Relaxed point defects in LiSbO3 (R-3)

Each is one defect in a periodic cell, named by the atoms that it adds and removes. Nearby atoms may have rearranged, and its site needn't be the most stable one. Unless it was free, the lattice is the bulk crystal's, which may come from another functional.

One interstitial Li atom (Li39O114Sb38, charge +1), loosely relaxed in r2SCAN:
191
Lattice="7.8163 10.5297 4.8134 13.0272 -1.5042 -4.8134 -5.2109 12.034 -4.8134" pbc="T T T"
O 8.516 8.965 -8.322
O 6.11 10.709 -8.321
O 8.824 11.929 -8.316
Sb 10.421 6.018 -7.339
Sb 2.606 10.533 -7.329
Sb 7.818 10.532 -7.337
Sb 10.425 15.033 -7.336
Sb 7.816 7.522 -7.103
Sb 5.209 12.037 -7.103
Sb 10.422 12.034 -7.1
O 9.721 4.575 -6.119
O 6.815 6.126 -6.12
O 12.032 6.128 -6.125
O 4.332 7.341 -6.082
O 9.526 7.347 -6.12
O 1.899 9.107 -6.081
O 7.115 9.089 -6.119
O 12.331 9.087 -6.117
O 4.208 10.644 -6.117
O 9.417 10.645 -6.115
O 1.708 11.866 -6.118
O 6.918 11.86 -6.12
O 12.128 11.864 -6.117
O 4.508 13.605 -6.12
O 9.719 13.613 -6.113
O 6.818 15.153 -6.118
O 12.025 15.154 -6.126
Li 7.819 4.51 -5.334
Li 5.224 9.036 -5.329
Li 10.422 9.026 -5.336
Li 2.606 13.544 -5.334
Li 7.813 13.532 -5.326
Li 13.031 13.535 -5.33
Li 10.369 18.042 -4.921
Li 7.817 1.504 -4.291
Li 13.026 1.502 -4.297
Li 5.226 6.011 -4.3
Li 10.414 6.016 -4.302
Li -2.609 10.534 -4.293
Li 2.604 10.547 -4.299
Li 7.821 10.533 -4.294
Li 13.026 10.532 -4.296
Li 0.006 15.037 -4.301
Li 5.213 15.045 -4.292
Li 10.439 15.031 -4.252
Li 15.632 15.043 -4.291
Li 13.021 19.567 -4.263
O 8.822 -0.118 -3.511
O 11.126 1.446 -3.51
O 8.716 3.184 -3.512
O 13.928 3.181 -3.498
O 6.218 4.401 -3.508
O 11.436 4.406 -3.516
O 3.312 5.937 -3.547
O 8.518 5.957 -3.508
O 13.813 5.963 -3.476
O 0.879 7.705 -3.546
O 6.109 7.694 -3.51
O 11.32 7.689 -3.511
O -1.604 8.918 -3.509
O 3.625 8.926 -3.546
O 8.825 8.916 -3.507
O 14.032 8.911 -3.499
O 0.704 10.472 -3.51
O 5.919 10.471 -3.509
O 11.129 10.461 -3.503
O -1.711 12.212 -3.507
O 3.503 12.212 -3.509
O 8.717 12.212 -3.509
O 13.927 12.204 -3.508
O 1.006 13.427 -3.508
O 6.22 13.43 -3.509
O 11.432 13.419 -3.507
O -1.896 14.986 -3.509
O 3.309 14.983 -3.513
O 8.529 14.989 -3.503
O 13.724 14.982 -3.51
O 6.115 16.727 -3.511
O 11.298 16.737 -3.47
O 16.527 16.722 -3.509
O 8.847 17.949 -3.473
O 14.022 17.941 -3.504
O 11.117 19.47 -3.472
Sb 2.605 7.521 -2.621
Sb 5.211 3.01 -2.524
Sb 10.42 3.009 -2.528
Sb 7.817 7.525 -2.526
Sb 13.016 7.524 -2.524
Sb -0.003 12.036 -2.525
Sb 5.212 12.036 -2.527
Sb 10.423 12.03 -2.524
Sb 15.634 12.033 -2.526
Sb 2.608 16.546 -2.526
Sb 7.816 16.549 -2.516
Sb 13.027 16.545 -2.517
Li 15.639 6.003 -2.403
Sb 2.603 4.513 -2.298
Sb 7.819 4.513 -2.291
Sb 13.018 4.506 -2.294
Sb -0.001 9.029 -2.298
Sb 5.213 9.027 -2.298
Sb 10.421 9.025 -2.286
Sb 15.633 9.033 -2.29
Sb 2.606 13.543 -2.291
Sb 7.818 13.539 -2.288
Sb 13.03 13.537 -2.288
Sb 5.21 18.05 -2.289
Sb 10.424 18.053 -2.194
O 4.506 1.571 -1.305
O 1.598 3.129 -1.303
O 6.81 3.125 -1.304
O -0.9 4.335 -1.307
O 9.531 4.34 -1.311
O 4.31 4.351 -1.31
O 14.773 4.425 -1.347
O 1.906 6.106 -1.345
O 7.118 6.081 -1.307
O 12.322 6.076 -1.317
O 17.454 6.07 -1.343
O 4.179 7.629 -1.342
O 9.419 7.633 -1.305
O 14.676 7.559 -1.343
O 1.728 8.837 -1.343
O 6.913 8.848 -1.304
O 12.14 8.845 -1.3
O 17.34 8.849 -1.314
O 4.501 10.587 -1.311
O 9.721 10.589 -1.301
O 14.925 10.584 -1.304
O 6.811 12.145 -1.307
O 12.023 12.146 -1.306
O 17.231 12.14 -1.31
O 1.597 12.153 -1.307
O 4.313 13.362 -1.306
O 9.526 13.361 -1.306
O 14.738 13.36 -1.306
O 1.9 15.11 -1.309
O 7.11 15.104 -1.306
O 12.323 15.101 -1.305
O 9.402 16.649 -1.268
O 4.205 16.658 -1.307
O 1.709 17.883 -1.302
O 6.918 17.881 -1.305
O 4.509 19.618 -1.305
O 6.809 21.175 -1.305
Li 0.001 6.009 -0.559
Li 5.219 6.027 -0.554
Li 2.595 10.547 -0.556
Li 2.604 1.508 -0.521
Li 10.418 6.017 -0.517
Li 7.816 10.529 -0.522
Li 13.023 10.535 -0.512
Li 18.239 10.532 -0.517
Li 5.208 15.041 -0.52
Li 10.423 15.027 -0.515
Li 2.614 19.557 -0.512
Li 7.801 19.564 -0.515
Li 2.606 7.566 0.107
Li 7.821 7.522 0.516
Li 5.214 12.041 0.512
Li 10.422 12.031 0.52
Li 7.802 16.539 0.515
Li 13.012 7.524 0.556
O 6.1 4.69 1.301
O 8.819 5.906 1.304
O 3.564 5.975 1.344
O 5.918 7.459 1.313
O 11.119 7.461 1.306
O 3.467 9.118 1.342
O 8.707 9.201 1.31
O 13.926 9.193 1.31
O 6.209 10.42 1.303
O 11.428 10.417 1.305
O 3.31 11.958 1.301
O 8.519 11.97 1.306
O 13.731 11.972 1.307
O 6.109 13.714 1.305
O 11.318 13.709 1.306
O 3.609 14.927 1.302
O 8.818 14.931 1.303
O 5.911 16.484 1.305
Sb 5.222 9.03 2.29
Sb 10.418 9.028 2.291
Sb 7.817 13.537 2.288
Sb 5.224 6.011 2.524
Sb 7.817 10.532 2.527
Sb 13.026 10.533 2.526
Sb 5.208 15.041 2.523
O 6.804 9.132 3.513
O 9.522 10.357 3.512
O 7.111 12.095 3.508

One Li vacancy (Li37O114Sb38, charge -1), relaxed in r2SCAN:
189
Lattice="7.8163 10.5297 4.8134 13.0272 -1.5042 -4.8134 -5.2109 12.034 -4.8134" pbc="T T T"
O 8.517 8.973 -8.316
O 6.119 10.702 -8.316
O 8.814 11.914 -8.317
Sb 10.416 6.017 -7.336
Sb 2.609 10.534 -7.337
Sb 7.816 10.529 -7.27
Sb 10.424 15.038 -7.336
Sb 7.811 7.521 -7.124
Sb 5.214 12.039 -7.124
Sb 10.425 12.029 -7.125
O 7.08 9.053 -6.151
O 9.463 10.632 -6.151
O 6.905 11.905 -6.151
O 9.714 4.568 -6.122
O 6.815 6.119 -6.137
O 12.013 6.125 -6.112
O 4.325 7.348 -6.118
O 9.513 7.334 -6.124
O 1.904 9.097 -6.113
O 12.316 9.098 -6.118
O 4.2 10.658 -6.124
O 1.705 11.867 -6.122
O 12.137 11.869 -6.137
O 4.496 13.602 -6.137
O 9.736 13.597 -6.125
O 6.805 15.144 -6.117
O 12.03 15.154 -6.122
O 9.532 16.367 -6.112
Li 7.813 4.521 -5.323
Li 13.019 4.511 -5.312
Li 0.002 9.033 -5.313
Li 5.298 9.099 -5.268
Li 10.316 9.066 -5.269
Li 7.838 13.423 -5.266
Li 2.613 13.536 -5.324
Li 13.021 13.532 -5.323
Li 10.426 18.045 -5.313
Li 7.817 1.509 -4.296
Li 13.023 1.483 -4.272
Li 5.205 6.033 -4.294
Li 10.416 6.033 -4.29
Li -2.621 10.544 -4.273
Li 2.623 10.526 -4.29
Li 13.017 10.517 -4.295
Li 0.004 15.04 -4.296
Li 5.228 15.04 -4.295
Li 10.411 15.03 -4.29
Li 15.628 15.041 -4.296
Li 13.048 19.562 -4.273
O 8.816 -0.113 -3.524
O 11.103 1.455 -3.54
O 8.705 3.188 -3.506
O 13.924 3.18 -3.504
O 6.208 4.405 -3.505
O 11.43 4.408 -3.502
O 8.511 5.945 -3.51
O 13.744 5.945 -3.487
O 3.299 5.952 -3.496
O 0.882 7.689 -3.487
O 6.09 7.688 -3.494
O 11.343 7.673 -3.487
O 8.888 8.834 -3.526
O -1.602 8.915 -3.504
O 3.579 8.903 -3.488
O 14.039 8.907 -3.496
O 5.813 10.45 -3.526
O 0.708 10.462 -3.502
O 11.14 10.456 -3.494
O -1.685 12.221 -3.541
O 3.499 12.221 -3.511
O 13.925 12.2 -3.505
O 8.75 12.307 -3.527
O 1.015 13.431 -3.507
O 6.219 13.445 -3.494
O 11.44 13.423 -3.51
O -1.9 14.986 -3.524
O 3.316 14.986 -3.505
O 8.527 15.013 -3.487
O 13.73 14.97 -3.506
O 6.11 16.73 -3.496
O 11.311 16.719 -3.502
O 16.533 16.716 -3.524
O 14.032 17.913 -3.54
O 8.823 17.956 -3.487
O 11.127 19.494 -3.504
Sb 5.209 3.012 -2.523
Sb 10.418 3.01 -2.528
Sb 2.594 7.518 -2.507
Sb 7.817 7.535 -2.54
Sb 13.035 7.513 -2.507
Sb 0.003 12.037 -2.528
Sb 5.223 12.026 -2.54
Sb 10.41 12.028 -2.54
Sb 15.63 12.032 -2.522
Sb 2.609 16.546 -2.522
Sb 13.028 16.543 -2.528
Sb 7.819 16.558 -2.507
Sb 2.602 4.51 -2.281
Sb 7.812 4.523 -2.286
Sb 13.028 4.502 -2.274
Sb -0.01 9.029 -2.274
Sb 5.198 9.034 -2.281
Sb 10.42 9.01 -2.281
Sb 15.637 9.025 -2.281
Sb 2.616 13.536 -2.286
Sb 7.831 13.545 -2.281
Sb 13.021 13.53 -2.286
Sb 5.209 18.055 -2.281
Sb 10.43 18.057 -2.274
O 4.507 1.569 -1.306
O 1.597 3.115 -1.301
O 6.808 3.125 -1.303
O -0.9 4.337 -1.306
O 4.312 4.339 -1.3
O 9.523 4.34 -1.305
O 1.895 6.072 -1.291
O 7.111 6.088 -1.306
O 12.337 6.07 -1.283
O 17.537 6.077 -1.306
O 4.194 7.636 -1.288
O 9.406 7.628 -1.273
O 14.637 7.631 -1.291
O 1.693 8.845 -1.284
O 12.133 8.841 -1.288
O 6.917 8.854 -1.309
O 17.346 8.852 -1.301
O 4.509 10.604 -1.274
O 9.717 10.588 -1.309
O 14.929 10.591 -1.3
O 1.602 12.146 -1.305
O 6.815 12.146 -1.309
O 12.016 12.14 -1.306
O 17.23 12.145 -1.306
O 4.322 13.361 -1.306
O 9.534 13.357 -1.273
O 14.733 13.36 -1.303
O 1.907 15.104 -1.303
O 7.121 15.113 -1.288
O 12.323 15.103 -1.305
O 4.206 16.659 -1.3
O 9.418 16.675 -1.283
O 1.71 17.875 -1.306
O 6.916 17.887 -1.291
O 4.504 19.622 -1.301
O 6.811 21.175 -1.306
Li 7.817 10.53 -0.575
Li 2.605 1.501 -0.51
Li 5.214 6.027 -0.524
Li 10.418 6.021 -0.515
Li 2.61 10.531 -0.515
Li 13.016 10.528 -0.524
Li 18.24 10.531 -0.51
Li 5.217 15.034 -0.524
Li 10.419 15.038 -0.515
Li 2.602 19.557 -0.51
Li 2.607 7.52 0.523
Li 7.827 7.524 0.484
Li 13.028 7.523 0.523
Li 5.208 12.024 0.484
Li 10.415 12.042 0.484
Li 7.815 16.546 0.523
O 6.112 4.686 1.305
O 3.612 5.905 1.306
O 8.822 5.909 1.312
O 5.918 7.458 1.305
O 11.127 7.462 1.315
O 3.503 9.196 1.315
O 8.714 9.198 1.308
O 13.924 9.201 1.306
O 6.214 10.418 1.308
O 11.426 10.422 1.305
O 3.312 11.969 1.312
O 8.521 11.974 1.308
O 13.729 11.976 1.305
O 6.105 13.709 1.305
O 11.315 13.712 1.312
O 3.608 14.928 1.305
O 8.818 14.932 1.315
O 5.913 16.484 1.306
Sb 5.214 9.024 2.293
Sb 10.421 9.029 2.292
Sb 7.813 13.536 2.292
Sb 5.213 6.016 2.522
Sb 7.816 10.53 2.521
Sb 13.026 10.533 2.522
Sb 5.209 15.04 2.522
O 6.814 9.135 3.507
O 9.525 10.36 3.506
O 7.108 12.095 3.506
